Relaxed structures: Ia-3 Y2O3(110) on P3121 Te(10-10)

2 cells of Y2O3(110) on 6 of Te(10-10), with [001] along [2-42-3]; the film is strained by +3.4% and −2.6% in the plane and −0.2% along its normal. The learned potential PET-MAD placed the film on the substrate, for up to three pairs of terminations. DFT then relaxed up to 6 Å on each side of the interface, with the rest of the substrate held and the rest of the film rigid, and the same atoms of each slab alone.

The strained slab of Ia-3 Y2O3(110) alone (120 O and 80 Y atoms), relaxed in r2SCAN+rVV10:
200
Lattice="8.9331 5.9503 0 -8.9331 11.9007 0 0 0 30.24" pbc="T T F"
O 0.044 6.433 6.54
O 0.044 15.359 6.54
O 2.243 3.692 6.598
O 2.243 12.618 6.598
Y 2.017 1.537 6.723
Y 2.017 10.462 6.723
O 6.271 6.063 6.772
O 2.567 8.336 6.755
O -2.662 9.038 6.772
O -6.366 11.312 6.755
Y 0.039 4.301 6.925
Y 4.477 7.228 6.944
Y -4.456 10.203 6.944
Y 0.039 13.227 6.924
Y -1.973 7 7.115
Y -1.973 15.925 7.116
O 0.012 1.997 7.17
O -2.137 4.748 7.185
O 0.012 10.923 7.17
O -2.137 13.674 7.185
Y 1.276 7.137 8.245
Y 1.277 16.062 8.245
O 3.459 6.264 8.533
O 5.521 8.237 8.481
O -5.474 9.24 8.533
O 3.146 10.713 8.523
O -3.412 11.212 8.481
O -5.787 13.688 8.523
Y 3.072 4.079 8.635
Y 7.486 7.068 8.559
Y -1.447 10.043 8.559
Y 3.072 13.005 8.635
O 5.329 3.767 8.776
O 0.886 4.958 8.819
O -3.604 6.743 8.776
O -0.837 7.89 8.805
O 0.886 13.883 8.819
O -0.837 16.816 8.805
Y 5.443 10.435 8.892
Y -3.49 13.41 8.892
O 0.004 1.915 10.185
O 0.004 10.84 10.185
Y 4.294 7.417 10.316
O 1.989 7.991 10.272
Y -4.639 10.393 10.316
O -6.944 10.966 10.272
O -1.906 5.003 10.425
O -1.906 13.928 10.425
Y -2.241 7.248 10.529
Y 2.207 10.208 10.541
Y -6.726 13.183 10.541
Y -2.241 16.174 10.529
O 6.359 6.511 10.612
O -2.574 9.486 10.612
O 2.449 3.505 10.744
O 2.449 12.43 10.744
Y 0.144 4.094 10.754
O 4.428 9.565 10.845
O -4.505 12.54 10.845
Y 0.144 13.02 10.754
Y 7.974 7.038 12.14
Y -0.959 10.013 12.14
O 5.289 3.609 12.198
O -3.644 6.584 12.198
O 3.605 6.577 12.236
O -5.328 9.552 12.236
O -0.881 7.716 12.305
O -0.881 16.642 12.305
Y -3.055 4.414 12.369
Y 1.398 7.423 12.398
Y -7.535 10.399 12.398
Y -3.055 13.339 12.369
O -1.104 3.255 12.536
O 0.987 5.262 12.474
O -1.104 12.18 12.536
O 0.987 14.188 12.474
Y 3.196 4.415 12.63
O 1.286 9.715 12.557
O -7.647 12.69 12.557
Y 3.197 13.34 12.63
O 4.528 9.473 13.926
O -4.405 12.449 13.926
Y 6.524 4.453 13.992
O 6.692 6.745 13.989
Y -2.409 7.428 13.992
O -2.241 9.72 13.989
O 2.063 3.26 14.197
Y 4.451 7.236 14.249
Y -4.482 10.211 14.249
O 2.063 12.186 14.197
Y -0.018 4.262 14.25
O -2.095 5.261 14.305
Y -0.018 13.187 14.25
O -2.095 14.187 14.305
O 2.21 7.726 14.51
Y 2.38 10.019 14.508
O -6.723 10.701 14.51
Y -6.553 12.994 14.508
O 4.375 5 14.573
O -4.559 7.975 14.573
O -1.316 7.732 15.944
Y 5.702 10.057 15.87
Y -3.231 13.032 15.87
O -1.316 16.658 15.944
O -1.017 3.258 16.026
O 1.074 5.267 15.963
O -1.017 12.184 16.026
O 1.074 14.193 15.963
Y 3.024 4.111 16.131
Y 7.503 7.049 16.102
Y -1.43 10.024 16.102
Y 3.024 13.036 16.131
O 0.85 0.805 16.196
O 0.85 9.731 16.196
O 5.296 7.894 16.263
O -3.637 10.869 16.263
O 3.612 10.864 16.302
O -5.321 13.839 16.302
Y 0.93 7.436 16.36
Y 0.93 16.362 16.36
Y -0.166 4.425 17.748
O 4.481 4.897 17.666
O -4.452 7.872 17.666
Y -0.166 13.351 17.748
O -2.479 5.017 17.763
O -2.479 13.942 17.763
O 2.544 7.973 17.874
O -6.39 10.948 17.874
Y -2.248 7.235 17.986
Y 2.217 10.213 17.985
Y -6.716 13.189 17.985
Y -2.248 16.161 17.986
O 1.891 3.528 18.098
O 1.891 12.454 18.098
O 6.914 6.48 18.205
Y 4.601 7.071 18.221
O -2.019 9.455 18.205
Y -4.332 10.046 18.221
O -0.045 6.6 18.304
O -0.045 15.526 18.304
O 0.797 0.626 19.647
Y 3.532 4.068 19.607
O 0.797 9.551 19.647
Y 3.532 12.993 19.607
O -0.876 3.577 19.696
O -0.876 12.502 19.696
Y -3.071 4.444 19.847
Y 1.425 7.369 19.831
Y -7.508 10.344 19.831
O 3.592 10.679 19.76
Y -3.071 13.37 19.847
O -5.341 13.654 19.76
O 5.451 8.233 19.95
O -3.482 11.209 19.95
O 3.381 6.233 20.015
O -3.149 6.748 20.042
O -5.552 9.208 20.015
O -3.149 15.674 20.042
Y 7.636 7.388 20.066
Y -1.297 10.363 20.066
Y 2.04 1.446 21.441
O 2.193 3.744 21.385
O 0.075 6.454 21.408
Y 2.04 10.371 21.441
O 2.193 12.67 21.385
O 0.075 15.379 21.408
Y -0.031 4.238 21.748
O 6.511 6.25 21.694
O -2.422 9.226 21.694
Y -0.03 13.164 21.748
Y 4.397 7.259 21.844
O 2.329 8.229 21.75
Y -4.536 10.234 21.844
O -6.604 11.204 21.75
O -2.289 4.735 21.974
O -2.289 13.661 21.974
O -0.109 2.001 22.08
Y -2.107 7.051 22.082
O -0.109 10.927 22.08
Y -2.107 15.977 22.082
O 3.298 6.185 23.339
Y 1.188 6.964 23.263
O -5.635 9.16 23.339
O 3.184 10.7 23.305
O -5.749 13.675 23.305
Y 1.188 15.889 23.263
Y 2.983 4.085 23.412
Y 7.463 7.052 23.449
Y -1.471 10.027 23.449
Y 2.983 13.01 23.412
O 5.238 3.685 23.536
O -3.695 6.661 23.536
O 5.659 8.286 23.52
O -3.274 11.261 23.52
Y 5.242 10.432 23.625
Y -3.691 13.407 23.625
O 0.863 4.813 23.676
O -0.696 8.052 23.7
O 0.863 13.739 23.676
O -0.696 16.977 23.7
